Relaxed structures: F-43m GaAs(110) on I-42d AgGaS2(101)

3 cells of GaAs(110) on 2 of AgGaS2(101), with [001] along [010]; the film is strained by +1.5% and −1.5% in the plane and −0.2% along its normal. The learned potential PET-MAD placed the film on the substrate, for up to three pairs of terminations. DFT then relaxed up to 6 Å on each side of the interface, with the rest of the substrate held and the rest of the film rigid, and the same atoms of each slab alone.

The interface (20 Ag, 36 As, 56 Ga and 40 S atoms), relaxed in r2SCAN+rVV10:
152
Lattice="5.7346 0 0 0 11.8003 0 0 0 61.44" pbc="T T F"
S 0.87 5.686 6.826
S 3.737 11.586 6.826
Ag 2.686 4.28 7.287
Ag 5.554 10.181 7.287
Ag 5.454 1.109 8.07
Ag 2.586 7.009 8.07
S 4.417 3.369 8.6
S 1.55 9.27 8.6
Ga 0.081 5.209 8.864
Ga 2.948 11.109 8.864
S 1.679 1.091 9.591
S 4.546 6.991 9.591
Ga 2.863 2.936 10.244
Ga 5.731 8.836 10.244
S 1.426 4.65 10.661
S 4.293 10.55 10.661
Ag 0.019 0.664 11.465
Ag 2.886 6.564 11.465
S 4.084 2.476 12.108
S 1.216 8.376 12.108
Ag 0 4.3 12.734
Ag 2.867 10.2 12.734
S 1.434 0.329 13.551
S 4.301 6.229 13.551
Ga 2.867 2.046 13.987
Ga 0 7.947 13.987
S 1.651 3.87 14.614
S 4.518 9.77 14.614
Ga 2.867 5.693 15.24
Ga 0 11.593 15.24
S 4.301 1.511 15.677
S 1.434 7.411 15.677
Ag 0 3.44 16.493
Ag 2.867 9.34 16.493
S 4.084 5.263 17.12
S 1.216 11.163 17.12
Ag 2.867 1.186 17.746
Ag 0 7.087 17.746
S 1.434 3.115 18.563
S 4.301 9.015 18.563
Ga 2.867 4.833 18.999
Ga 0 10.733 18.999
S 4.518 0.756 19.626
S 1.651 6.657 19.626
Ga 0 2.58 20.252
Ga 2.867 8.48 20.252
S 4.301 4.298 20.689
S 1.434 10.198 20.689
Ag 2.867 0.326 21.505
Ag 0 6.227 21.505
S 1.216 2.15 22.132
S 4.084 8.05 22.132
Ag 2.867 3.973 22.758
Ag 0 9.873 22.758
S 4.301 0.002 23.575
S 1.434 5.902 23.575
Ga 0 1.72 24.011
Ga 2.867 7.62 24.011
S 4.518 3.543 24.638
S 1.651 9.443 24.638
Ga 0 5.367 25.264
Ga 2.867 11.267 25.264
S 4.303 7.096 25.681
S 1.346 1.091 25.755
Ag 2.769 3.035 26.372
Ag 5.682 9.05 26.503
S 1.249 4.898 27.095
S 4.096 10.938 27.189
Ag 2.659 6.896 27.649
Ag 0.109 0.867 28.027
S 4.258 2.831 28.426
S 1.397 8.826 28.593
Ga 5.622 4.645 28.914
Ga 2.924 10.393 29.057
S 4.588 6.556 29.289
S 1.712 0.362 29.955
Ga 2.928 2.376 30.161
Ga 0.261 7.935 30.435
S 1.07 3.679 30.613
S 4.519 9.942 30.708
As 3.478 6 32.35
Ga 1.721 7.669 32.398
Ga 2.006 0.144 32.453
As 3.344 2.149 32.548
As 3.138 9.771 32.521
Ga 1.985 4.192 32.746
As 0.421 0.055 34.342
Ga 4.718 9.88 34.445
Ga 4.833 2.083 34.478
As 0.369 4.125 34.529
Ga 4.576 6.06 34.479
As 0.421 7.934 34.473
Ga 1.834 0.088 36.407
As 3.294 2.053 36.41
As 3.284 9.93 36.433
Ga 1.846 4.034 36.462
As 3.255 6.009 36.506
Ga 1.827 7.969 36.456
As 0.412 0.099 38.437
Ga 4.705 2.065 38.437
As 0.412 4.032 38.437
Ga 4.705 5.998 38.437
As 0.412 7.966 38.437
Ga 4.705 9.932 38.437
Ga 1.837 0.098 40.431
As 3.28 2.066 40.431
Ga 1.837 4.031 40.431
As 3.28 5.999 40.431
Ga 1.837 7.965 40.431
As 3.28 9.932 40.431
As 0.412 0.099 42.425
Ga 4.705 2.065 42.425
As 0.412 4.032 42.425
Ga 4.705 5.998 42.425
As 0.412 7.966 42.425
Ga 4.705 9.932 42.425
Ga 1.837 0.098 44.419
As 3.28 2.066 44.419
Ga 1.837 4.031 44.419
As 3.28 5.999 44.419
Ga 1.837 7.965 44.419
As 3.28 9.932 44.419
As 0.412 0.099 46.413
Ga 4.705 2.065 46.413
As 0.412 4.032 46.413
Ga 4.705 5.998 46.413
As 0.412 7.966 46.413
Ga 4.705 9.932 46.413
Ga 1.837 0.098 48.407
As 3.28 2.066 48.407
Ga 1.837 4.031 48.407
As 3.28 5.999 48.407
Ga 1.837 7.965 48.407
As 3.28 9.932 48.407
As 0.438 0.098 50.415
Ga 4.719 2.064 50.382
As 0.438 4.031 50.415
Ga 4.719 5.998 50.382
As 0.438 7.965 50.415
Ga 4.719 9.931 50.382
As 3.269 2.061 52.375
As 3.269 5.994 52.375
As 3.269 9.928 52.375
Ga 1.821 0.094 52.477
Ga 1.821 4.028 52.477
Ga 1.821 7.961 52.477
Ga 5.112 2.057 53.94
Ga 5.112 5.99 53.94
Ga 5.112 9.924 53.94
As 0.587 0.089 54.62
As 0.587 4.023 54.62
As 0.587 7.956 54.62

The strained slab of F-43m GaAs(110) alone (36 As and 36 Ga atoms), relaxed in r2SCAN+rVV10:
72
Lattice="5.7346 0 0 0 11.8003 0 0 0 35.84" pbc="T T F"
As 3.455 2.057 6.724
As 3.456 5.99 6.724
As 3.455 9.924 6.724
Ga 2.245 0.09 7.401
Ga 2.245 4.024 7.401
Ga 2.245 7.957 7.401
Ga 4.692 2.06 8.863
Ga 4.693 5.994 8.863
Ga 4.693 9.926 8.863
As 0.404 0.093 8.965
As 0.405 4.026 8.964
As 0.405 7.958 8.964
As 3.308 2.057 10.926
As 3.308 5.99 10.926
As 3.308 9.924 10.925
Ga 1.854 0.091 10.957
Ga 1.854 4.025 10.957
Ga 1.854 7.958 10.957
As 0.416 0.088 12.933
Ga 4.708 2.054 12.933
As 0.416 4.021 12.933
Ga 4.708 5.987 12.933
As 0.416 7.955 12.933
Ga 4.708 9.921 12.933
Ga 1.841 0.087 14.927
As 3.284 2.054 14.927
Ga 1.841 4.02 14.927
As 3.284 5.988 14.927
Ga 1.841 7.954 14.927
As 3.284 9.921 14.927
As 0.416 0.088 16.921
Ga 4.708 2.054 16.921
As 0.416 4.021 16.921
Ga 4.708 5.987 16.921
As 0.416 7.955 16.921
Ga 4.708 9.921 16.921
Ga 1.841 0.087 18.915
As 3.284 2.054 18.915
Ga 1.841 4.02 18.915
As 3.284 5.988 18.915
Ga 1.841 7.954 18.915
As 3.284 9.921 18.915
As 0.416 0.088 20.909
Ga 4.708 2.054 20.909
As 0.416 4.021 20.909
Ga 4.708 5.987 20.909
As 0.416 7.955 20.909
Ga 4.708 9.921 20.909
Ga 1.841 0.087 22.903
As 3.284 2.054 22.903
Ga 1.841 4.02 22.903
As 3.284 5.988 22.903
Ga 1.841 7.954 22.903
As 3.284 9.921 22.903
As 0.441 0.087 24.911
Ga 4.723 2.053 24.879
As 0.441 4.02 24.911
Ga 4.723 5.987 24.879
As 0.441 7.954 24.911
Ga 4.723 9.92 24.879
As 3.273 2.05 26.871
As 3.273 5.983 26.871
As 3.273 9.917 26.871
Ga 1.825 0.083 26.974
Ga 1.825 4.017 26.974
Ga 1.825 7.95 26.974
Ga 5.116 2.046 28.437
Ga 5.116 5.979 28.437
Ga 5.116 9.913 28.437
As 0.591 0.079 29.116
As 0.591 4.012 29.116
As 0.591 7.945 29.116

The interface (20 Ag, 36 As, 56 Ga and 40 S atoms), relaxed in r2SCAN+rVV10:
152
Lattice="5.7346 0 0 0 11.8003 0 0 0 61.44" pbc="T T F"
S 4.384 3.413 6.659
S 1.516 9.313 6.659
S 1.589 1.16 7.455
S 4.456 7.06 7.455
Ga 5.394 5.062 7.67
Ga 2.527 10.963 7.67
Ga 2.873 2.864 8.225
Ga 0.005 8.764 8.225
S 1.555 4.713 8.785
S 4.422 10.613 8.785
Ag 0.126 0.816 9.494
Ag 2.994 6.716 9.494
S 4.058 2.475 10.164
S 1.191 8.375 10.164
Ag 5.728 4.291 10.758
Ag 2.861 10.191 10.758
S 1.434 0.329 11.612
S 4.301 6.229 11.612
Ga 2.867 2.046 12.048
Ga 0 7.947 12.048
S 1.651 3.87 12.675
S 4.518 9.77 12.675
Ga 2.867 5.693 13.301
Ga 0 11.593 13.301
S 4.301 1.511 13.738
S 1.434 7.411 13.738
Ag 0 3.44 14.554
Ag 2.867 9.34 14.554
S 4.084 5.263 15.181
S 1.216 11.163 15.181
Ag 2.867 1.186 15.807
Ag 0 7.087 15.807
S 1.434 3.115 16.624
S 4.301 9.015 16.624
Ga 2.867 4.833 17.06
Ga 0 10.733 17.06
S 4.518 0.756 17.687
S 1.651 6.657 17.687
Ga 0 2.58 18.313
Ga 2.867 8.48 18.313
S 4.301 4.298 18.75
S 1.434 10.198 18.75
Ag 2.867 0.326 19.566
Ag 0 6.227 19.566
S 1.216 2.15 20.193
S 4.084 8.05 20.193
Ag 2.867 3.973 20.819
Ag 0 9.873 20.819
S 4.301 0.002 21.636
S 1.434 5.902 21.636
Ga 0 1.72 22.072
Ga 2.867 7.62 22.072
S 4.518 3.543 22.699
S 1.651 9.443 22.699
Ga 0 5.367 23.325
Ga 2.867 11.267 23.325
S 1.434 1.184 23.762
S 4.301 7.085 23.762
Ag 2.867 3.113 24.578
Ag 0 9.014 24.578
S 1.216 4.937 25.205
S 4.084 10.837 25.205
Ag 5.734 0.832 25.82
Ag 2.983 6.679 25.887
S 4.331 2.8 26.575
S 1.483 8.586 26.682
Ga 5.708 4.554 27.069
Ga 2.919 10.309 27.11
S 1.633 0.339 27.656
S 4.495 6.296 27.904
Ga 2.789 2.261 28.174
Ga 0.157 8.038 28.46
S 1.52 4.101 28.667
S 4.477 9.86 28.759
Ag 5.426 0.464 29.217
Ag 5.452 3.339 30.135
S 3.56 1.785 30.172
Ag 3.482 5.524 30.209
S 1.489 7.334 30.296
Ag 3.35 8.821 30.743
As 5.013 5.005 32.352
Ga 0.663 7.016 32.491
As 5.101 0.943 32.552
As 5.009 8.972 32.622
Ga 0.532 2.984 32.985
Ga 0.602 10.86 33.211
Ga 3.745 5.007 34.491
As 2.234 6.924 34.463
Ga 3.773 1.03 34.606
As 2.329 3.021 34.596
Ga 3.751 8.815 34.665
As 2.394 10.824 34.75
As 5.163 1.05 36.625
Ga 0.875 3.017 36.605
As 5.136 4.969 36.55
Ga 0.901 6.897 36.558
As 5.181 8.857 36.636
Ga 0.839 10.863 36.651
Ga 3.742 1.023 38.596
As 2.3 2.99 38.596
Ga 3.742 4.956 38.596
As 2.3 6.924 38.596
Ga 3.742 8.889 38.596
As 2.3 10.857 38.596
As 5.167 1.024 40.59
Ga 0.875 2.989 40.59
As 5.167 4.957 40.59
Ga 0.875 6.923 40.59
As 5.167 8.89 40.59
Ga 0.875 10.856 40.59
Ga 3.742 1.023 42.584
As 2.3 2.99 42.584
Ga 3.742 4.956 42.584
As 2.3 6.924 42.584
Ga 3.742 8.889 42.584
As 2.3 10.857 42.584
As 5.167 1.024 44.578
Ga 0.875 2.989 44.578
As 5.167 4.957 44.578
Ga 0.875 6.923 44.578
As 5.167 8.89 44.578
Ga 0.875 10.856 44.578
Ga 3.742 1.023 46.572
As 2.3 2.99 46.572
Ga 3.742 4.956 46.572
As 2.3 6.924 46.572
Ga 3.742 8.889 46.572
As 2.3 10.857 46.572
As 5.167 1.024 48.566
Ga 0.875 2.989 48.566
As 5.167 4.957 48.566
Ga 0.875 6.923 48.566
As 5.167 8.89 48.566
Ga 0.875 10.856 48.566
Ga 3.728 1.022 50.541
Ga 3.728 4.956 50.541
Ga 3.728 8.889 50.541
As 2.275 2.989 50.574
As 2.275 6.923 50.574
As 2.275 10.856 50.574
As 5.178 1.019 52.534
As 5.178 4.952 52.534
As 5.178 8.886 52.534
Ga 0.891 2.986 52.636
Ga 0.891 6.919 52.636
Ga 0.891 10.853 52.636
Ga 3.335 1.015 54.099
Ga 3.335 4.948 54.099
Ga 3.335 8.882 54.099
As 2.125 2.981 54.779
As 2.125 6.914 54.779
As 2.125 10.848 54.779
